Relaxed structures: F-43m CdSe(110) on I-42d CuInS2(110)

3 cells of CdSe(110) on 2 of CuInS2(110), with [1-1-2] along [1-10]; the film is strained by +4.9% and +3.9% in the plane and −3.7% along its normal. The learned potential PET-MAD placed the film on the substrate, for up to three pairs of terminations. DFT then relaxed up to 6 Å on each side of the interface, with the rest of the substrate held and the rest of the film rigid, and the same atoms of each slab alone.

The strained slab of F-43m CdSe(110) alone (33 Cd and 33 Se atoms), relaxed in r2SCAN+rVV10:
66
Lattice="4.4591 6.3681 0 -9.0945 6.3681 0 0 0 34.56" pbc="T T F"
Se -3.315 3.753 6.781
Se 1.203 3.753 6.781
Se -3.374 10.121 6.779
Cd -5.573 4.901 7.446
Cd -1.056 4.902 7.447
Cd -5.632 11.269 7.446
Cd 1.219 2.159 8.875
Cd -3.358 8.527 8.875
Cd 1.16 8.527 8.875
Se -5.613 7.036 8.978
Se -1.095 7.036 8.979
Se 3.423 7.037 8.978
Se -3.327 3.848 11.012
Se 1.191 3.848 11.012
Se -3.386 10.216 11.012
Cd -5.587 5.354 11.087
Cd -1.07 5.354 11.088
Cd 3.448 5.354 11.087
Cd 1.209 2.205 13.116
Se -5.622 7.069 13.116
Se -1.104 7.069 13.116
Se 3.414 7.069 13.116
Cd -3.368 8.573 13.116
Cd 1.15 8.574 13.116
Se -3.334 3.885 15.196
Se 1.184 3.885 15.196
Cd -5.598 5.389 15.197
Cd -1.08 5.389 15.197
Cd 3.438 5.39 15.197
Se -3.393 10.253 15.196
Cd 1.209 2.205 17.277
Se -5.622 7.069 17.277
Se -1.104 7.069 17.277
Se 3.414 7.069 17.277
Cd -3.368 8.573 17.277
Cd 1.15 8.574 17.277
Se -3.334 3.885 19.357
Se 1.184 3.885 19.357
Cd -5.598 5.389 19.358
Cd -1.08 5.389 19.358
Cd 3.438 5.39 19.358
Se -3.393 10.253 19.357
Cd 1.209 2.205 21.438
Se -5.622 7.069 21.438
Se -1.104 7.069 21.438
Se 3.414 7.069 21.438
Cd -3.368 8.573 21.438
Cd 1.15 8.574 21.438
Se -3.332 3.848 23.543
Se 1.185 3.848 23.543
Cd -5.594 5.354 23.468
Cd -1.076 5.354 23.468
Cd 3.442 5.354 23.468
Se -3.391 10.216 23.543
Se -5.62 7.03 25.581
Se -1.102 7.03 25.581
Se 3.416 7.03 25.581
Cd 1.21 2.156 25.683
Cd -3.367 8.524 25.683
Cd 1.151 8.524 25.683
Cd -5.578 4.897 27.113
Cd -1.06 4.897 27.113
Cd -5.637 11.265 27.113
Se -3.321 3.747 27.78
Se 1.197 3.747 27.78
Se -3.379 10.115 27.78
